Relaxed point defects in BaGd2O4 (Pnma)

Each is one defect in a periodic cell, named by the atoms that it adds and removes. Nearby atoms may have rearranged, and its site needn't be the most stable one. Unless it was free, the lattice is the bulk crystal's, which may come from another functional.

One interstitial Ag atom (AgBa8Gd16O32, net moment 1 μB), relaxed in r2SCAN with the lattice free:
57
Lattice="0.0753 -7.0557 0.0332 -10.6754 0.1133 0.0435 -10.5112 -10.4125 -12.2667" pbc="T T T"
O -19.896 -14.724 -11.996
O -19.93 -11.169 -11.984
Ag -13.439 -10.246 -11.825
O -16.746 -14.522 -11.344
O -16.66 -11.11 -11.279
Gd -11.311 -14.885 -10.949
Gd -14.976 -12.742 -10.85
Gd -11.19 -11.502 -10.775
Gd -15.541 -9.07 -10.734
Ba -18.481 -12.913 -10.374
Ba -18.769 -9.394 -10.409
O -13.643 -14.793 -10.284
O -13.317 -11.586 -9.751
O -10.543 -13.216 -9.589
O -10.676 -9.579 -9.65
O -16.077 -13.017 -8.743
O -16.145 -9.452 -8.653
O -8.291 -11.364 -8.079
O -8.327 -7.847 -8.076
Ba -13.241 -9.637 -7.976
Ba -13.194 -13.188 -7.808
Gd -9.671 -13.147 -7.452
Gd -9.743 -9.616 -7.46
Gd -16.704 -11.268 -7.402
Gd -16.78 -7.7 -7.363
O -11.244 -11.378 -7.006
O -11.286 -7.868 -7.045
O -14.643 -11.266 -6.311
O -14.72 -7.744 -6.285
O -6.499 -6.066 -5.863
O -6.466 -9.612 -5.84
O -9.772 -9.569 -5.193
O -9.807 -6.076 -5.196
Gd -4.389 -9.613 -4.81
Gd -11.293 -7.822 -4.793
Gd -4.419 -6.069 -4.777
Gd -11.381 -4.29 -4.737
Ba -7.91 -4.311 -4.327
Ba -7.848 -7.849 -4.219
O -12.764 -9.587 -4.14
O -12.805 -6.047 -4.149
O -5.076 -4.291 -3.48
O -4.932 -7.827 -3.413
O -10.316 -4.272 -2.689
O -10.36 -7.85 -2.638
Ba -2.422 -8.031 -2.115
O -7.483 -6.043 -2.02
O -7.54 -2.424 -2.004
Ba -2.655 -4.37 -1.802
Gd -9.728 -6.044 -1.369
Gd -6.125 -4.176 -1.394
Gd -5.946 -7.729 -1.296
Gd -9.776 -2.529 -1.306
O -4.557 -2.513 -0.898
O -4.661 -5.849 -0.844
O -1.089 -6.016 -0.434
O -1.159 -2.678 -0.219
